Relaxed structures from a DFT study of interstitial Mg at the threading mixed (a+c) dislocation in GaN (P63mc)

They can include metastable forms and reference structures, such as a clean host or a free molecule. Learned potentials proposed many of the starting structures, and made any amorphous part.

The defect in the dipole's cell (Ga336MgN336, charge +2), relaxed in r2SCAN:
673
Lattice="19.2073 -19.3712 2.4399 18.9034 19.3712 -3.2153 0 0 10.3674" pbc="T T T"
N 13.809 11.987 -2.028
N 21.737 9.204 -1.767
N 17.034 11.944 -1.806
N 23.372 11.986 -1.783
N 20.223 11.963 -1.729
N 15.735 14.757 -1.734
N 18.85 14.74 -1.615
N 21.987 14.752 -1.614
Ga 28.044 7.458 -1.522
Ga 13.726 10.092 -1.483
Ga 15.316 7.252 -1.35
Ga 26.464 10.166 -1.376
N 20.676 17.532 -1.402
N 17.512 17.555 -1.394
Ga 24.921 7.425 -1.209
Ga 16.942 10.071 -1.228
Ga 23.324 10.153 -1.173
Ga 15.444 12.876 -1.227
Ga 24.967 12.916 -1.178
Ga 26.618 4.724 -1.148
Ga 18.567 7.326 -1.124
Ga 21.769 7.381 -1.083
Ga 20.15 10.114 -1.125
Ga 18.647 12.873 -1.082
Ga 21.822 12.899 -1.067
Ga 23.498 4.658 -0.954
Ga 20.33 4.605 -0.919
Ga 17.325 15.678 -0.936
Ga 20.451 15.668 -0.902
Ga 28.608 2.094 -0.81
Ga 22.268 1.874 -0.66
Ga 25.41 1.961 -0.729
Ga 19.14 18.45 -0.678
Ga 35.357 0.962 -0.604
Ga 32.183 1.233 -0.624
Ga 19.119 1.821 -0.64
Ga 27.195 -0.677 -0.439
N 32.608 4.806 -0.4
N 7.092 4.649 -0.268
Ga 12.848 0.539 -0.129
Ga 34.18 3.769 -0.117
N 10.366 4.58 -0.094
Ga 9.89 0.845 0.038
N 8.873 7.407 -0.044
Ga 3.592 0.922 0.068
Ga 6.749 0.916 0.051
N 10.542 10.223 0.144
N 29.537 4.831 0.239
Ga 16.766 -3.803 0.296
Ga 5.458 3.699 0.274
Ga 8.664 3.667 0.345
N 12.13 7.319 0.255
N 13.736 4.397 0.425
N 27.977 7.483 0.418
N 31.801 -4.524 0.476
Ga 7.217 6.474 0.465
N 13.764 10.113 0.49
Ga 11.935 3.57 0.573
Ga 31.201 4.211 0.649
N 15.349 7.252 0.622
N 26.414 10.188 0.567
N 12.202 -4.775 0.715
Ga 10.433 6.41 0.665
N 24.897 7.418 0.736
N 16.947 10.093 0.737
N 15.427 12.932 0.746
Ga 15.393 -6.593 0.816
N 26.592 4.695 0.795
N 18.58 7.314 0.838
N 20.139 10.124 0.831
N 23.295 10.164 0.777
N 24.914 12.95 0.77
N 10.651 -7.44 0.874
Ga 31.401 -6.386 0.906
N 17.129 4.49 0.928
Ga 29.602 6.64 0.867
N 21.768 7.37 0.87
Ga 12.09 9.182 0.921
N 18.618 12.904 0.878
N 21.782 12.925 0.886
N 20.358 4.574 1.039
N 23.514 4.628 0.996
Ga 13.684 6.272 1.049
N 17.24 15.718 1.021
N 33.536 -1.712 1.072
Ga 28.025 9.287 1.052
N 20.387 15.704 1.052
N 7.569 -7.389 1.233
Ga 13.841 -4.061 1.174
N 25.476 1.903 1.229
N 28.713 2.016 1.153
Ga 15.323 9.118 1.242
Ga 13.798 11.922 1.197
Ga 12.282 -6.584 1.323
N 9.24 -4.667 1.264
N 30.469 -1.096 1.276
N 32.201 1.311 1.338
N 15.999 1.639 1.342
N 19.152 1.776 1.317
N 22.312 1.837 1.296
Ga 26.506 6.542 1.301
Ga 24.895 9.25 1.339
N 19.083 18.489 1.275
Ga 33.477 -3.637 1.353
N 35.367 1.001 1.356
Ga 28.189 3.855 1.377
Ga 16.972 6.374 1.421
Ga 18.548 9.173 1.434
Ga 17.007 11.938 1.415
Ga 10.701 -9.238 1.488
N 6.194 -4.61 1.503
Mg 30.916 -3.065 1.47
N 27.273 -0.756 1.511
Ga 23.376 6.482 1.513
Ga 21.742 9.216 1.466
Ga 20.207 11.959 1.5
Ga 23.372 11.987 1.453
Ga 15.648 14.752 1.526
N 11.206 -1.984 1.558
N 21.037 -0.962 1.625
N 24.178 -0.907 1.569
Ga 15.586 3.509 1.578
Ga 20.203 6.438 1.553
Ga 18.805 14.725 1.619
Ga 21.961 14.74 1.621
N 29.023 -3.435 1.737
N 8.076 -1.846 1.688
N 14.75 -1.366 1.69
N 17.875 -1.057 1.701
Ga 18.802 3.644 1.736
Ga 25.121 3.756 1.661
Ga 9.18 -6.503 1.776
Ga 10.841 -3.821 1.845
N 4.927 -1.83 1.774
Ga 35.199 -0.879 1.791
N 12.828 0.573 1.8
Ga 21.987 3.699 1.752
N 34.137 3.832 1.819
Ga 17.49 17.534 1.836
Ga 20.65 17.513 1.828
N 22.95 -3.706 1.889
N 26.082 -3.655 1.881
Ga 32.133 -0.538 1.913
N 19.829 -3.751 1.986
N 3.615 0.946 2.022
N 6.773 0.946 2.005
N 9.905 0.889 1.989
Ga 23.942 0.967 2.004
Ga 27.138 1.113 1.953
N 23.079 -14.726 2.131
N 24.794 -6.465 2.129
Ga 7.793 -3.705 2.139
Ga 17.651 0.828 2.088
Ga 20.781 0.912 2.051
Ga 30.485 1.907 2.125
Ga 33.869 1.982 2.14
N 19.907 -14.732 2.197
N 23.265 -9.236 2.246
N 21.604 -6.496 2.157
N 16.748 -3.886 2.231
Ga 28.86 -1.565 2.243
Ga 14.648 0.576 2.241
N 5.482 3.726 2.232
N 21.633 -11.99 2.266
N 24.833 -11.97 2.255
N 20.089 -9.26 2.342
N 26.488 -9.202 2.318
N 18.463 -6.546 2.347
N 28.046 -6.408 2.292
Ga 4.681 -3.689 2.271
Ga 22.656 -1.835 2.334
Ga 25.793 -1.766 2.29
N 8.697 3.707 2.307
N 16.789 -14.675 2.387
N 18.477 -11.982 2.424
Ga 19.516 -1.886 2.41
Ga 12.876 -1.399 2.399
Ga 9.719 -0.998 2.388
N 7.243 6.498 2.425
Ga 19.634 -18.453 2.547
Ga 16.37 -2.041 2.516
Ga 3.389 -0.919 2.51
Ga 6.547 -0.925 2.462
N 11.97 3.605 2.532
N 31.048 3.788 2.465
N 16.94 -9.263 2.602
Ga 24.558 -4.591 2.604
N 10.47 6.437 2.631
Ga 21.49 -15.686 2.734
N 15.352 -11.934 2.736
Ga 21.431 -4.632 2.651
Ga 27.753 -4.512 2.652
Ga 11.569 1.703 2.721
Ga 8.398 1.824 2.736
Ga 5.233 1.856 2.725
Ga 18.351 -15.685 2.847
Ga 23.214 -7.382 2.814
N 15.337 -6.566 2.754
Ga 18.357 -4.693 2.832
Ga 2.069 1.847 2.751
N 29.549 6.547 2.804
Ga 20.068 -12.927 2.94
Ga 23.228 -12.91 2.856
Ga 21.692 -10.163 2.927
Ga 24.87 -10.13 2.907
Ga 20.073 -7.422 2.926
Ga 26.419 -7.335 2.874
N 31.433 -6.381 2.872
Ga 32.696 4.669 2.868
N 12.127 9.199 2.894
N 13.793 -9.244 2.997
N 13.722 -3.777 2.991
Ga 7.111 4.62 2.954
N 13.74 6.294 3.026
N 27.979 9.246 2.991
Ga 18.55 -10.173 3.105
Ga 28.087 -10.109 3.055
Ga 10.367 4.533 3.118
Ga 16.946 -12.896 3.171
N 12.214 -11.894 3.188
Ga 16.962 -7.447 3.216
Ga 29.683 -7.277 3.208
N 26.457 6.486 3.244
Ga 8.857 7.386 3.173
N 15.336 9.148 3.21
N 13.758 12.031 3.164
N 12.219 -6.528 3.262
Ga 15.306 -4.728 3.312
N 33.273 -3.571 3.3
N 28.103 3.741 3.323
N 24.868 9.228 3.284
Ga 15.421 -10.14 3.433
N 10.644 -9.206 3.429
N 16.992 6.367 3.385
N 18.554 9.178 3.393
N 21.733 9.207 3.417
Ga 10.497 10.197 3.358
N 17.004 11.97 3.378
N 23.366 11.988 3.401
N 15.535 3.518 3.52
Ga 29.67 4.782 3.513
N 20.193 6.418 3.508
N 23.347 6.447 3.461
Ga 12.086 7.288 3.465
N 20.21 11.971 3.456
N 15.559 14.813 3.476
Ga 13.855 -12.773 3.581
N 25.067 3.691 3.605
N 18.793 14.752 3.574
N 21.967 14.755 3.572
Ga 13.841 -7.446 3.656
N 9.116 -6.461 3.718
N 35.146 -0.836 3.743
N 18.766 3.615 3.693
N 21.945 3.655 3.704
Ga 13.759 4.406 3.656
Ga 28.041 7.461 3.666
Ga 13.709 10.114 3.705
Ga 31.912 -4.782 3.8
N 10.741 -3.736 3.779
N 32.102 -0.607 3.837
Ga 15.312 7.26 3.834
Ga 26.462 10.166 3.809
N 20.663 17.533 3.782
N 17.485 17.563 3.79
Ga 12.274 -10.099 3.856
N 27.075 1.003 3.903
Ga 12.353 -4.727 3.963
N 17.607 0.786 4.036
N 20.735 0.861 4.003
N 23.888 0.907 3.958
N 30.313 1.365 3.952
Ga 26.615 4.721 4.04
Ga 24.92 7.425 3.975
Ga 16.931 10.087 3.955
Ga 23.321 10.154 4.011
Ga 15.404 12.91 3.961
Ga 24.964 12.916 4.006
Ga 10.718 -7.414 4.12
N 7.72 -3.653 4.084
N 33.85 2.061 4.088
Ga 17.084 4.541 4.143
Ga 18.564 7.331 4.059
Ga 21.768 7.381 4.101
Ga 20.145 10.118 4.059
Ga 18.629 12.882 4.105
Ga 21.814 12.901 4.118
N 4.615 -3.647 4.221
N 25.785 -1.831 4.241
N 28.941 -1.731 4.18
N 14.611 0.547 4.173
Ga 23.502 4.652 4.23
Ga 17.239 15.69 4.242
N 22.623 -1.89 4.287
Ga 33.518 -1.728 4.297
N 12.821 -1.324 4.334
N 9.657 -0.943 4.346
Ga 20.332 4.605 4.264
Ga 20.423 15.67 4.281
N 19.473 -1.944 4.363
N 6.484 -0.876 4.417
Ga 28.583 2.088 4.382
N 19.65 -18.426 4.503
Ga 7.594 -7.383 4.476
Ga 9.269 -4.69 4.51
N 16.371 -2.121 4.465
N 3.328 -0.878 4.463
Ga 19.124 1.82 4.543
Ga 22.277 1.869 4.523
Ga 25.428 1.931 4.455
Ga 19.125 18.449 4.506
N 21.396 -4.675 4.6
N 24.573 -4.628 4.557
N 27.848 -4.55 4.616
Ga 30.305 -0.518 4.633
Ga 35.367 0.964 4.585
Ga 32.236 1.221 4.618
Ga 15.977 1.711 4.566
N 21.504 -15.663 4.687
Ga 6.184 -4.622 4.742
N 11.505 1.793 4.678
N 2.015 1.886 4.703
N 5.185 1.897 4.679
N 8.357 1.875 4.692
N 18.346 -15.658 4.796
N 23.238 -12.892 4.81
N 23.201 -7.396 4.769
N 26.44 -7.342 4.838
N 18.284 -4.754 4.775
Ga 11.153 -2.072 4.793
Ga 24.164 -0.877 4.803
Ga 27.287 -0.775 4.763
N 32.564 4.754 4.794
N 20.055 -12.913 4.889
N 21.678 -10.161 4.877
N 24.882 -10.121 4.865
N 20.029 -7.444 4.873
Ga 8.045 -1.879 4.916
Ga 14.723 -1.287 4.929
Ga 17.857 -0.997 4.924
Ga 21.017 -0.925 4.854
N 7.093 4.65 4.916
N 18.511 -10.179 5.049
N 28.122 -10.098 5.023
Ga 4.9 -1.851 5.005
N 16.905 -12.884 5.113
Ga 22.948 -3.676 5.119
Ga 26.124 -3.62 5.1
Ga 12.849 0.539 5.055
Ga 34.176 3.767 5.076
N 10.366 4.582 5.09
N 8.875 7.411 5.141
N 16.89 -7.486 5.158
N 29.744 -7.267 5.181
N 15.187 -4.823 5.247
Ga 19.822 -3.715 5.22
Ga 9.891 0.845 5.222
Ga 6.75 0.917 5.235
Ga 18.116 -17.517 5.264
Ga 29.329 -3.49 5.292
Ga 3.593 0.923 5.252
N 10.546 10.235 5.334
Ga 19.962 -14.763 5.432
Ga 23.117 -14.751 5.361
N 15.354 -10.179 5.374
Ga 21.601 -6.47 5.389
Ga 24.776 -6.437 5.356
N 29.556 4.803 5.442
N 12.131 7.324 5.439
N 13.758 -12.872 5.521
Ga 21.661 -11.998 5.5
Ga 24.842 -11.978 5.482
Ga 23.267 -9.223 5.476
Ga 26.47 -9.193 5.541
Ga 28.013 -6.386 5.504
Ga 16.773 -3.804 5.479
Ga 5.458 3.7 5.458
Ga 8.665 3.668 5.528
Ga 16.863 -14.725 5.627
Ga 20.112 -9.25 5.579
N 13.764 -7.489 5.595
Ga 18.481 -6.52 5.589
N 31.467 -4.436 5.561
N 13.736 4.399 5.609
Ga 7.218 6.476 5.649
N 27.985 7.473 5.603
Ga 18.525 -12 5.664
N 13.759 10.134 5.673
N 12.209 -10.143 5.794
Ga 16.982 -9.278 5.845
Ga 11.935 3.571 5.756
Ga 10.434 6.413 5.848
N 15.346 7.258 5.804
N 26.417 10.184 5.751
N 12.202 -4.775 5.899
Ga 31.185 4.082 5.897
N 24.898 7.418 5.92
N 16.948 10.095 5.919
N 15.436 12.933 5.927
Ga 15.403 -11.985 5.984
Ga 15.394 -6.593 6
N 26.593 4.694 5.981
N 18.579 7.315 6.02
N 20.139 10.124 6.014
N 23.296 10.164 5.96
N 24.916 12.948 5.954
N 10.651 -7.44 6.058
Ga 31.316 -6.337 6.094
N 17.127 4.492 6.111
Ga 29.61 6.619 6.055
N 21.767 7.37 6.053
Ga 12.093 9.191 6.105
N 18.62 12.904 6.063
N 21.783 12.925 6.07
Ga 13.848 -9.273 6.242
N 33.496 -1.699 6.245
N 20.357 4.574 6.222
N 23.511 4.629 6.179
Ga 13.684 6.275 6.232
Ga 28.028 9.28 6.235
N 17.245 15.723 6.195
N 20.389 15.705 6.233
N 28.641 2.017 6.32
Ga 12.28 -11.93 6.432
N 7.567 -7.388 6.417
N 9.238 -4.667 6.448
Ga 13.843 -4.061 6.356
N 25.456 1.902 6.409
Ga 15.321 9.127 6.422
Ga 13.793 11.958 6.371
Ga 12.282 -6.584 6.507
Ga 33.176 -3.581 6.54
N 35.368 1.007 6.543
N 32.249 1.299 6.539
N 15.998 1.639 6.525
N 19.149 1.777 6.5
N 22.305 1.837 6.479
Ga 26.507 6.54 6.484
Ga 24.896 9.249 6.523
N 19.083 18.49 6.458
N 30.276 -0.521 6.557
Ga 28.187 3.847 6.575
Ga 16.971 6.377 6.604
Ga 18.548 9.173 6.616
Ga 21.742 9.216 6.649
Ga 17.009 11.938 6.596
Ga 23.373 11.986 6.636
Ga 10.701 -9.238 6.673
N 6.187 -4.609 6.687
N 11.204 -1.984 6.742
N 27.262 -0.776 6.694
Ga 20.203 6.439 6.735
Ga 23.376 6.483 6.695
Ga 20.209 11.959 6.684
Ga 15.641 14.757 6.667
N 21.036 -0.962 6.808
N 24.175 -0.909 6.755
Ga 15.585 3.51 6.761
Ga 25.118 3.756 6.84
Ga 18.804 14.728 6.794
Ga 21.962 14.741 6.802
N 8.073 -1.847 6.872
N 14.75 -1.366 6.874
N 17.874 -1.057 6.884
Ga 18.801 3.645 6.919
Ga 21.985 3.7 6.934
Ga 9.178 -6.503 6.96
Ga 10.84 -3.822 7.028
N 26.096 -3.655 7.047
N 4.921 -1.83 6.958
Ga 35.168 -0.873 6.974
N 12.828 0.573 6.983
N 34.146 3.841 7.007
Ga 17.489 17.532 7.013
Ga 20.65 17.513 7.009
N 22.955 -3.707 7.07
Ga 32.092 -0.625 7.07
Ga 27.102 1.092 7.12
N 18.062 -17.471 7.216
N 19.831 -3.752 7.168
N 29.204 -3.433 7.153
N 3.613 0.945 7.206
N 6.772 0.945 7.188
N 9.904 0.889 7.173
Ga 20.776 0.911 7.233
Ga 23.93 0.965 7.185
Ga 30.353 1.462 7.187
N 23.079 -14.726 7.315
N 21.606 -6.497 7.341
N 24.799 -6.467 7.315
Ga 7.789 -3.705 7.323
Ga 17.649 0.828 7.271
Ga 33.862 1.991 7.335
N 19.905 -14.732 7.381
N 21.632 -11.99 7.45
N 24.834 -11.969 7.439
N 23.265 -9.235 7.429
N 16.749 -3.886 7.414
Ga 28.908 -1.587 7.365
Ga 14.648 0.576 7.425
N 5.483 3.725 7.415
N 20.088 -9.261 7.526
N 26.49 -9.197 7.502
N 18.462 -6.549 7.531
N 28.056 -6.407 7.468
Ga 4.67 -3.689 7.455
Ga 22.653 -1.838 7.513
Ga 25.795 -1.774 7.464
N 8.697 3.707 7.491
N 16.782 -14.677 7.569
N 18.473 -11.984 7.608
Ga 19.514 -1.888 7.592
Ga 12.875 -1.399 7.582
Ga 9.717 -0.998 7.571
Ga 6.544 -0.925 7.646
N 7.244 6.498 7.609
Ga 19.637 -18.453 7.733
Ga 16.369 -2.042 7.699
Ga 3.382 -0.92 7.694
N 11.97 3.604 7.716
N 31.068 3.745 7.711
N 16.934 -9.27 7.786
Ga 21.433 -4.633 7.831
Ga 24.564 -4.592 7.769
Ga 27.76 -4.494 7.775
N 10.471 6.437 7.814
Ga 21.489 -15.685 7.918
N 15.335 -11.953 7.923
N 15.336 -6.568 7.937
Ga 11.568 1.703 7.904
Ga 2.067 1.846 7.934
Ga 8.397 1.823 7.92
Ga 5.232 1.855 7.908
Ga 18.348 -15.684 8.031
Ga 23.228 -12.909 8.039
Ga 23.217 -7.383 7.998
Ga 18.358 -4.695 8.015
Ga 32.683 4.68 8.036
N 29.551 6.546 7.988
Ga 20.066 -12.927 8.123
Ga 21.692 -10.163 8.11
Ga 24.872 -10.127 8.09
Ga 20.073 -7.423 8.11
Ga 26.43 -7.326 8.059
N 31.43 -6.317 8.072
Ga 7.112 4.62 8.137
N 12.129 9.199 8.078
Ga 28.09 -10.102 8.239
N 13.79 -9.248 8.18
N 13.723 -3.778 8.174
N 13.74 6.292 8.21
N 27.98 9.245 8.174
Ga 18.549 -10.175 8.288
Ga 10.367 4.533 8.302
Ga 16.942 -12.898 8.355
N 12.21 -11.902 8.369
Ga 16.96 -7.451 8.4
Ga 29.689 -7.253 8.393
N 12.219 -6.529 8.446
N 26.457 6.489 8.427
Ga 8.859 7.387 8.356
N 15.349 9.132 8.392
Ga 15.306 -4.729 8.495
N 33.284 -3.558 8.502
N 28.103 3.743 8.514
N 24.87 9.228 8.468
Ga 10.5 10.203 8.538
Ga 15.414 -10.152 8.616
N 10.646 -9.21 8.613
N 16.996 6.361 8.568
N 23.347 6.451 8.644
Ga 12.085 7.286 8.648
N 18.563 9.168 8.575
N 15.534 3.517 8.704
Ga 29.691 4.759 8.663
N 20.195 6.415 8.691
Ga 13.833 -12.81 8.763
Ga 13.841 -7.45 8.84
N 25.061 3.706 8.785
Ga 13.757 4.404 8.839
N 9.117 -6.463 8.902
N 35.146 -0.834 8.927
N 18.765 3.614 8.877
N 21.943 3.658 8.888
Ga 12.273 -10.108 9.041
Ga 31.812 -4.648 8.964
N 10.742 -3.737 8.962
N 32.101 -0.63 9.001
Ga 12.354 -4.728 9.146
N 23.879 0.917 9.143
N 27.048 1.06 9.083
N 30.287 1.299 9.134
N 17.603 0.787 9.22
N 20.728 0.863 9.186
Ga 10.719 -7.417 9.303
N 7.721 -3.654 9.267
N 28.799 -1.586 9.313
N 33.834 2.06 9.288
Ga 17.084 4.538 9.326
N 4.617 -3.648 9.404
N 25.74 -1.819 9.43
N 14.609 0.548 9.357
N 19.462 -1.944 9.546
N 22.599 -1.889 9.468
Ga 33.519 -1.737 9.472
N 12.82 -1.324 9.516
N 9.657 -0.944 9.53
N 16.366 -2.122 9.648
N 3.329 -0.878 9.646
N 6.484 -0.877 9.6
N 19.648 -18.427 9.688
Ga 7.596 -7.386 9.66
Ga 9.271 -4.691 9.693
N 24.488 -4.647 9.727
N 27.618 -4.6 9.729
Ga 15.974 1.712 9.749
N 21.366 -4.682 9.78
Ga 30.318 -0.582 9.809
N 21.504 -15.664 9.871
Ga 6.186 -4.623 9.924
N 11.504 1.792 9.861
N 2.014 1.885 9.887
N 5.185 1.896 9.862
N 8.356 1.874 9.875
N 18.348 -15.657 9.98
N 23.238 -12.893 9.993
N 24.881 -10.124 10.048
N 23.193 -7.405 9.952
N 26.435 -7.349 10.025
N 18.273 -4.756 9.957
Ga 11.152 -2.073 9.977
Ga 21.002 -0.921 10.037
Ga 24.128 -0.865 9.984
N 20.057 -12.914 10.072
N 21.676 -10.164 10.06
N 20.024 -7.447 10.057
Ga 8.045 -1.88 10.099
Ga 14.72 -1.287 10.113
Ga 17.85 -0.996 10.108
N 18.512 -10.178 10.232
N 28.125 -10.094 10.207
Ga 4.9 -1.851 10.188
N 16.91 -12.88 10.296
N 16.889 -7.485 10.341
Ga 22.899 -3.675 10.305
Ga 25.97 -3.623 10.294
Ga 28.725 -3.229 10.254
Ga 18.113 -17.517 10.447
N 29.757 -7.237 10.371
N 15.183 -4.823 10.431
Ga 19.805 -3.714 10.405
Ga 23.117 -14.752 10.544
Ga 24.764 -6.447 10.539
Ga 19.962 -14.764 10.616
N 15.357 -10.173 10.556
Ga 21.595 -6.473 10.572
N 13.766 -12.855 10.701
Ga 21.662 -12 10.683
Ga 24.841 -11.979 10.665
Ga 23.265 -9.228 10.659
Ga 26.468 -9.196 10.724
Ga 27.999 -6.378 10.697
Ga 16.866 -14.72 10.811
Ga 18.528 -11.998 10.847
Ga 20.112 -9.251 10.763
N 13.764 -7.488 10.779
Ga 18.479 -6.519 10.772
N 12.209 -10.142 10.979
Ga 16.983 -9.276 11.028
Ga 15.407 -11.979 11.162
Ga 13.849 -9.273 11.424
Ga 12.281 -11.931 11.612
N 18.057 -17.471 12.401
